Relaxed point defects in SnSc2Pd3 (P-3m1)

Each is one defect in a periodic cell, named by the atoms that it adds and removes. Nearby atoms may have rearranged, and its site needn't be the most stable one. Unless it was free, the lattice is the bulk crystal's, which may come from another functional.

One Pd vacancy (Pd23Sc16Sn8), relaxed in r2SCAN:
47
Lattice="4.6373 8.032 0 4.6373 -8.032 0 0 -16.064 -11.3798" pbc="T T T"
Sn 4.637 -16.064 -11.363
Pd 4.637 -18.757 -10.152
Pd 2.305 -14.717 -10.152
Pd 6.97 -14.717 -10.152
Pd 4.637 -10.709 -10.211
Sc 4.637 -21.419 -9.676
Sc 2.333 -17.395 -9.599
Sc 6.942 -17.395 -9.599
Sc 4.637 -13.403 -9.599
Pd 4.637 -16.064 -8.498
Pd 2.315 -12.05 -8.546
Pd 6.96 -12.05 -8.546
Pd 4.637 -8.028 -8.546
Sc 4.637 -10.709 -7.457
Sc 2.399 -6.647 -7.402
Sc 6.876 -6.647 -7.402
Sc 4.637 -2.77 -7.402
Pd 4.637 -13.419 -6.878
Pd 2.29 -9.354 -6.878
Pd 6.984 -9.354 -6.878
Sn 4.637 -16.064 -5.703
Sn 2.332 -12.04 -5.69
Sn 6.943 -12.04 -5.69
Sn 4.637 -8.047 -5.69
Pd 4.637 -10.709 -4.541
Pd 2.32 -6.692 -4.538
Pd 6.954 -6.692 -4.538
Pd 4.637 -2.679 -4.538
Sc 4.637 -5.355 -4.039
Sc 4.637 -13.39 -3.921
Sc 2.316 -9.369 -3.921
Sc 6.958 -9.369 -3.921
Pd 4.637 0 -2.854
Pd 4.637 -8.035 -2.837
Pd 2.316 -4.014 -2.837
Pd 6.959 -4.014 -2.837
Sc 4.637 -2.682 -1.759
Sc 2.314 1.341 -1.759
Sc 6.96 1.341 -1.759
Sc 4.637 5.355 -1.774
Pd 4.637 -5.355 -1.243
Pd 2.325 -1.335 -1.163
Pd 6.949 -1.335 -1.163
Pd 4.637 2.669 -1.163
Sn 2.322 4.018 0.001
Sn 6.952 4.018 0.001
Sn 4.637 8.028 0.001
